Relaxed structures from a DFT study of one Cu atom on free-standing monolayer 1H-TaS2 with two S vacancies, one in each face and as close as they can be

They can include metastable forms and reference structures, such as a clean host or a free molecule. Learned potentials proposed many of the starting structures, and made any amorphous part.

A slab (CuS30Ta16, net moment 1.1 μB), relaxed in rev-vdW-DF2:
47
Lattice="13.3021 0 0 -6.6511 11.52 0 0 0 17" pbc="T T F"
S 3.263 0.009 6.837
S -1.634 2.837 6.82
S 1.632 2.828 6.831
S 0.009 5.738 6.841
S 1.685 8.643 6.841
S 5.018 8.692 6.832
S 8.274 8.69 6.836
S 3.378 11.517 6.82
S 6.644 0.007 6.892
S 4.977 2.888 6.855
S 8.308 2.884 6.865
S 3.329 5.758 6.879
S 6.639 5.766 6.855
S 9.968 5.763 6.892
S -1.683 8.652 6.866
Ta 1.663 0.969 8.397
Ta 4.954 0.98 8.417
Ta 8.375 0.964 8.418
Ta 11.592 0.988 8.39
Ta -0.004 3.813 8.418
Ta 3.302 3.812 8.418
Ta 6.646 3.843 8.421
Ta 10.004 3.785 8.418
Ta -1.605 6.717 8.422
Ta 1.632 6.737 8.423
Ta 8.28 6.74 8.417
Ta 5 6.754 8.418
Ta -3.361 9.621 8.418
Ta 0.032 9.552 8.422
Ta 3.347 9.618 8.418
Ta 6.644 9.596 8.397
S 6.645 0.009 9.95
S 9.966 5.761 9.949
S 3.261 0.005 9.987
S -1.629 2.836 10.002
S 1.627 2.828 9.994
S 4.973 2.885 9.987
S 8.311 2.882 9.979
S 0.009 5.735 10
S 3.332 5.756 9.963
S 6.64 5.771 9.986
S 1.688 8.644 10
S -1.685 8.654 9.975
S 5.015 8.697 9.993
S 8.277 8.694 9.987
S 3.382 11.514 10.002
Cu 13.269 0.018 10.18
